Relaxed point defects in InSe (P-6m2)

Each is one defect in a periodic cell, named by the atoms that it adds and removes. Nearby atoms may have rearranged, and its site needn't be the most stable one. Unless it was free, the lattice is the bulk crystal's, which may come from another functional.

One interstitial H atom (HIn28Se28, charge +1), loosely relaxed in r2SCAN+rVV10:
57
Lattice="8.0379 6.961 0 -2.0095 10.4416 0 0 0 16.8363" pbc="T T T"
In 6.029 17.39 1.324
In 1.999 3.47 1.384
In 4.025 6.943 1.383
In 0.004 6.956 1.383
In 2.007 10.429 1.383
In 6.029 10.426 1.382
In 4.017 13.912 1.385
Se 6.051 8.09 2.65
Se -0.021 11.572 2.649
Se 6.03 15.086 2.65
Se -0.007 4.628 2.654
Se 4.014 4.618 2.654
Se 2.018 8.103 2.652
Se 4.019 11.582 2.652
H -1.998 10.424 4.673
Se 2.035 3.496 5.691
Se -0.006 6.953 5.691
Se 4.007 6.993 5.687
Se 2.043 10.437 5.693
Se 6.026 10.487 5.692
Se 3.988 13.916 5.694
Se -0.001 0.004 6.16
In 2.013 5.821 6.98
In 4.061 9.303 7.003
In 1.996 12.738 7.003
In 6.004 12.811 6.999
In 0.007 2.609 7.07
In 5.785 5.681 7.077
In 0.236 9.159 7.077
In 0.005 2.383 9.843
In 2.011 5.819 9.783
In 0.043 9.271 9.85
In 4.03 9.302 9.797
In 2.01 12.765 9.796
In 6.021 12.784 9.792
In 5.982 5.798 9.851
Se 0 0.012 11
Se 2.034 3.506 11.071
Se -0.001 6.944 11.074
Se 3.992 6.988 11.08
Se 2.033 10.455 11.084
Se 6.018 10.471 11.077
Se 4.013 13.913 11.079
Se 6.022 8.105 14.141
Se 0.007 11.589 14.143
Se 6.029 15.054 14.143
Se -0.001 4.622 14.167
Se 4.02 4.621 14.17
Se 2.009 8.103 14.169
Se 4.019 11.584 14.171
In 2.007 3.465 15.432
In -0.003 6.951 15.431
In 4.025 6.95 15.43
In 2.004 10.434 15.432
In 6.029 10.422 15.429
In 4.025 13.913 15.433
In 6.029 17.39 15.383

One interstitial H atom (HIn28Se28, atomic moments summing to 0.6 μB), relaxed in r2SCAN+rVV10:
57
Lattice="8.0379 6.961 0 -2.0095 10.4416 0 0 0 16.8363" pbc="T T T"
In 2.009 3.477 1.385
In 4.023 6.94 1.383
In -0.014 6.964 1.422
In 1.982 10.426 1.391
In 6.014 10.431 1.392
In 4 13.903 1.385
In 6.024 17.385 1.434
Se -0.003 4.613 2.661
Se 4.016 4.624 2.669
Se 2.01 8.104 2.65
Se 6.009 8.109 2.675
Se -0.007 11.593 2.665
Se 4.005 11.583 2.661
Se 6.005 15.056 2.674
Se -0.005 0.101 5.768
Se 2.002 3.581 5.768
Se -0.004 7.061 5.767
Se 4.017 7.061 5.766
Se 2.004 10.537 5.765
Se 6.025 10.54 5.764
Se 4.018 14.022 5.768
In -0.005 2.426 7.041
In 2.009 5.909 7.036
In 6.026 5.907 7.038
In -0.006 9.387 7.036
In 4.016 9.387 7.036
In 2.006 12.866 7.03
In 6.027 12.863 7.038
In -0.005 2.429 9.828
In 2.015 5.907 9.823
In 6.026 5.901 9.823
In -0.005 9.387 9.82
In 4.02 9.388 9.825
In 2.001 12.869 9.817
In 6.028 12.858 9.825
Se -0.005 0.1 11.086
Se 2.005 3.584 11.092
Se 0 7.058 11.083
Se 4.024 7.061 11.091
Se 2.006 10.543 11.084
Se 6.027 10.538 11.104
Se 4.012 14.013 11.085
Se 2.057 8.091 14.144
Se -0.002 11.624 14.142
Se 5.988 15.043 14.126
Se 4.022 4.62 14.168
Se -0.006 4.679 14.226
Se 6.101 8.082 14.236
Se 4.008 11.55 14.2
In 2.002 3.492 15.439
In 4.06 6.943 15.436
In -0.002 7.095 15.45
In 1.93 10.387 15.434
In 6.039 10.426 15.45
In 4.007 13.883 15.435
In -1.873 10.343 15.476
H -0.08 9.197 16.487

One interstitial H atom (HIn64Se64, charge -1), relaxed in r2SCAN+rVV10:
129
Lattice="16.0758 0 0 8.0379 13.9221 0 0 0 16.8363" pbc="T T T"
In 2.004 3.375 1.384
In 6.034 3.38 1.37
In 10.051 3.397 1.391
In 14.063 3.387 1.381
In 4.022 6.869 1.386
In 8.05 6.872 1.384
In 12.043 6.893 1.387
In 16.076 6.879 1.391
In 10.043 10.314 1.388
In 6.038 10.365 1.38
In 14.057 10.37 1.384
In 18.089 10.358 1.388
In 12.067 13.848 1.363
In 16.067 13.851 1.377
In 20.105 13.854 1.38
In 24.052 13.869 1.405
Se 4.021 4.546 2.647
Se 6.03 8.036 2.649
Se 12.051 11.525 2.648
Se 2.009 1.068 2.655
Se 6.044 1.087 2.681
Se 10.045 1.074 2.655
Se 14.017 1.11 2.728
Se 8.034 4.55 2.655
Se 12.06 4.569 2.654
Se 16.078 4.558 2.655
Se 10.04 7.999 2.714
Se 14.067 8.047 2.657
Se 18.091 8.036 2.661
Se 8.039 11.519 2.655
Se 16.081 11.525 2.651
Se 20.096 11.523 2.652
Se 16.075 6.956 5.75
Se 10.049 10.436 5.749
Se 18.086 10.439 5.746
Se 2.011 3.475 5.752
Se 6.03 3.477 5.755
Se 10.05 3.477 5.754
Se 14.068 3.48 5.757
Se 4.021 6.953 5.751
Se 8.037 6.955 5.757
Se 12.061 6.957 5.759
Se 6.028 10.436 5.754
Se 14.068 10.437 5.754
Se 8.038 13.917 5.754
Se 12.059 13.917 5.75
Se 16.08 13.916 5.759
Se 20.093 13.916 5.755
In 4.019 2.315 7.024
In 8.039 2.318 7.025
In 12.058 2.316 7.025
In 16.076 2.318 7.025
In 6.028 5.796 7.028
In 10.048 5.798 7.025
In 14.069 5.799 7.03
In 18.084 5.797 7.02
In 8.039 9.279 7.024
In 12.057 9.281 7.026
In 16.079 9.278 7.019
In 20.091 9.276 7.018
In 10.049 12.756 7.021
In 14.065 12.759 7.025
In 18.087 12.754 7.029
In 22.103 12.758 7.025
In 4.021 2.316 9.812
In 8.039 2.317 9.814
In 12.061 2.314 9.815
In 16.074 2.316 9.814
In 6.032 5.797 9.814
In 10.048 5.799 9.814
In 14.067 5.797 9.816
In 18.085 5.798 9.806
In 8.04 9.277 9.812
In 12.058 9.28 9.813
In 16.08 9.276 9.805
In 20.093 9.276 9.803
In 10.049 12.758 9.808
In 14.068 12.758 9.812
In 18.089 12.757 9.816
In 22.104 12.757 9.813
Se 2.011 3.481 11.075
Se 6.03 3.477 11.084
Se 10.052 3.476 11.081
Se 14.068 3.477 11.087
Se 4.018 6.957 11.076
Se 8.04 6.958 11.085
Se 12.058 6.959 11.084
Se 16.081 6.959 11.08
Se 6.023 10.431 11.073
Se 10.049 10.439 11.08
Se 14.076 10.434 11.076
Se 18.088 10.432 11.079
Se 8.04 13.916 11.078
Se 12.059 13.917 11.079
Se 16.079 13.918 11.084
Se 20.098 13.917 11.087
Se 2.023 1.148 14.083
Se 7.971 11.466 14.078
Se 12.119 11.488 14.095
Se 14.158 1.027 14.198
Se 6.007 1.051 14.166
Se 10.07 1.078 14.183
Se 4.033 4.558 14.175
Se 8.047 4.563 14.181
Se 12.078 4.563 14.195
Se 16.075 4.564 14.177
Se 6.033 8.018 14.172
Se 14.075 8.031 14.177
Se 18.092 8.036 14.175
Se 10.056 8.094 14.172
Se 16.093 11.523 14.172
Se 20.091 11.526 14.179
In 14.085 3.333 15.426
In 2.012 3.391 15.433
In 6.038 3.352 15.419
In 10.059 3.399 15.441
In 4.028 6.868 15.438
In 8.085 6.904 15.427
In 12.027 6.91 15.432
In 16.079 6.875 15.443
In 6.03 10.349 15.428
In 14.075 10.362 15.432
In 18.094 10.361 15.44
In 11.917 13.757 15.439
In 16.059 13.859 15.423
In 20.163 13.865 15.426
In 10.044 10.559 15.468
In 8.285 13.688 15.5
H 10.011 12.67 16.187

As in place of one Se atom (AsIn28Se27, charge -1), relaxed in r2SCAN+rVV10:
56
Lattice="8.0379 6.961 0 -2.0095 10.4416 0 0 0 16.8363" pbc="T T T"
In 4.014 6.952 1.347
In 0 6.956 1.37
In 6.028 10.435 1.373
In 4.013 13.91 1.375
In 2.01 3.343 1.465
In -1.906 10.503 1.468
In 1.896 10.491 1.463
Se -0.008 4.644 2.63
Se 4.033 4.649 2.627
Se 2.017 8.078 2.63
Se 5.995 8.11 2.626
Se 4.033 11.585 2.633
Se 6.017 15.047 2.626
As -0.001 11.585 2.856
Se 8.024 6.966 5.748
Se 6.029 10.45 5.748
Se 4.019 13.935 5.746
Se 2.009 3.507 5.753
Se -0.002 6.973 5.752
Se 4.02 6.969 5.751
Se 2.021 10.446 5.752
In 0.003 2.333 7.009
In 2.01 5.824 7.025
In 6.025 5.814 7.025
In -0.002 9.302 7.009
In 4.024 9.29 7.024
In 2.01 12.778 7.008
In 6.025 12.775 7.015
In 0.003 2.333 9.795
In 2.012 5.818 9.807
In 6.027 5.815 9.808
In 0 9.3 9.795
In 4.021 9.296 9.806
In 2.01 12.778 9.794
In 6.027 12.774 9.8
Se 0.003 0.011 11.07
Se 2.01 3.488 11.068
Se -0.003 6.976 11.067
Se 4.019 6.974 11.08
Se 2.008 10.455 11.067
Se 6.034 10.451 11.071
Se 4.018 13.928 11.072
Se 0.009 4.62 14.162
Se 4.004 4.613 14.162
Se 2.003 8.124 14.157
Se 6.041 8.101 14.158
Se -0.005 11.587 14.199
Se 4.007 11.578 14.161
Se 6.02 15.084 14.169
In -0.002 6.954 15.424
In 4.015 6.952 15.409
In 6.025 10.433 15.425
In 4.014 13.909 15.429
In 2.003 3.475 15.509
In 8.031 6.956 15.513
In 2.008 10.435 15.506

As in place of one Se atom (AsIn28Se27, charge +1), relaxed in r2SCAN+rVV10:
56
Lattice="8.0379 6.961 0 -2.0095 10.4416 0 0 0 16.8363" pbc="T T T"
In 6.029 17.38 1.42
In 1.996 3.462 1.464
In 4.035 6.944 1.464
In 0.006 6.951 1.465
In 2.003 10.433 1.464
In 6.03 10.421 1.457
In 4.029 13.907 1.464
Se -0.008 4.62 2.726
Se 4.017 4.612 2.718
Se 2.021 8.102 2.721
Se 6.058 8.086 2.738
Se -0.028 11.567 2.741
Se 4.019 11.577 2.723
Se 6.033 15.082 2.74
Se 2.044 3.534 5.706
Se 0.001 6.922 5.656
Se 3.961 6.994 5.688
Se 2.043 10.438 5.683
Se 6.01 10.496 5.671
Se 3.983 13.885 5.694
As 8.034 6.973 5.792
In 5.984 5.802 6.838
In -0.002 2.372 6.853
In 0.022 9.256 6.852
In 1.992 5.84 6.986
In 4.049 9.308 6.955
In 1.985 12.741 6.961
In 6.027 12.795 6.952
In -0.007 2.383 9.687
In 5.996 5.8 9.682
In 0.034 9.255 9.685
In 4.03 9.308 9.733
In 2.005 12.756 9.74
In 6.043 12.779 9.727
In 1.999 5.837 9.755
Se 0.002 0.01 10.848
Se 1.998 3.49 10.981
Se -0.009 6.978 11.03
Se 4.035 6.977 10.989
Se 1.998 10.426 10.995
Se 6.034 10.461 11.005
Se 4.018 13.935 10.972
Se 0.006 4.63 14.243
Se 6.031 8.111 14.215
Se 0.008 11.596 14.219
Se 4.025 11.591 14.24
Se 6.039 15.063 14.22
Se 4.029 4.627 14.255
Se 2.02 8.112 14.253
In 2.013 3.47 15.511
In 0.004 6.961 15.513
In 4.037 6.959 15.511
In -2.003 10.436 15.471
In 2.008 10.448 15.509
In 6.033 10.428 15.504
In 4.039 13.919 15.512

As in place of one Se atom (AsIn28Se27, atomic moments summing to 0.6 μB), relaxed in r2SCAN+rVV10:
56
Lattice="8.0379 6.961 0 -2.0095 10.4416 0 0 0 16.8363" pbc="T T T"
In 2.003 3.467 1.414
In 0.001 6.95 1.41
In 4.023 6.947 1.413
In 2.007 10.433 1.409
In 6.027 10.426 1.41
In 4.022 13.91 1.408
In 6.029 17.388 1.401
Se -0.005 4.622 2.678
Se 4.019 4.619 2.674
Se 2.01 8.105 2.673
Se 6.037 8.097 2.687
Se -0.009 11.579 2.688
Se 4.018 11.583 2.673
Se 6.03 15.069 2.685
Se -0.004 6.927 5.742
Se 2.039 10.451 5.747
Se 6.004 10.497 5.749
Se 2.038 3.537 5.769
Se 3.956 6.994 5.752
As 8.025 6.974 5.793
Se 3.984 13.897 5.758
In -0.003 2.344 6.933
In 6.002 5.824 6.93
In -0.006 9.286 6.931
In 4.03 9.306 7.024
In 1.99 12.756 7.031
In 6.013 12.798 7.028
In 1.993 5.836 7.058
In -0.005 2.369 9.745
In 5.998 5.81 9.746
In 0.012 9.277 9.745
In 2.001 5.829 9.829
In 4.021 9.303 9.804
In 2 12.767 9.809
In 6.026 12.787 9.806
Se 8.031 6.978 10.967
Se 1.993 3.487 11.064
Se -0.011 6.988 11.084
Se 4.028 6.977 11.07
Se 1.993 10.436 11.064
Se 6.034 10.458 11.064
Se 4.007 13.946 11.058
Se -0.001 4.623 14.195
Se 4.018 4.621 14.197
Se 2.014 8.103 14.197
Se 6.032 8.1 14.182
Se -0.001 11.584 14.183
Se 4.021 11.584 14.19
Se 6.029 15.065 14.183
In 2.007 3.464 15.464
In 4.027 6.949 15.464
In -0.001 6.953 15.46
In -2.008 10.429 15.453
In 2.008 10.435 15.46
In 6.027 10.423 15.46
In 4.024 13.912 15.46
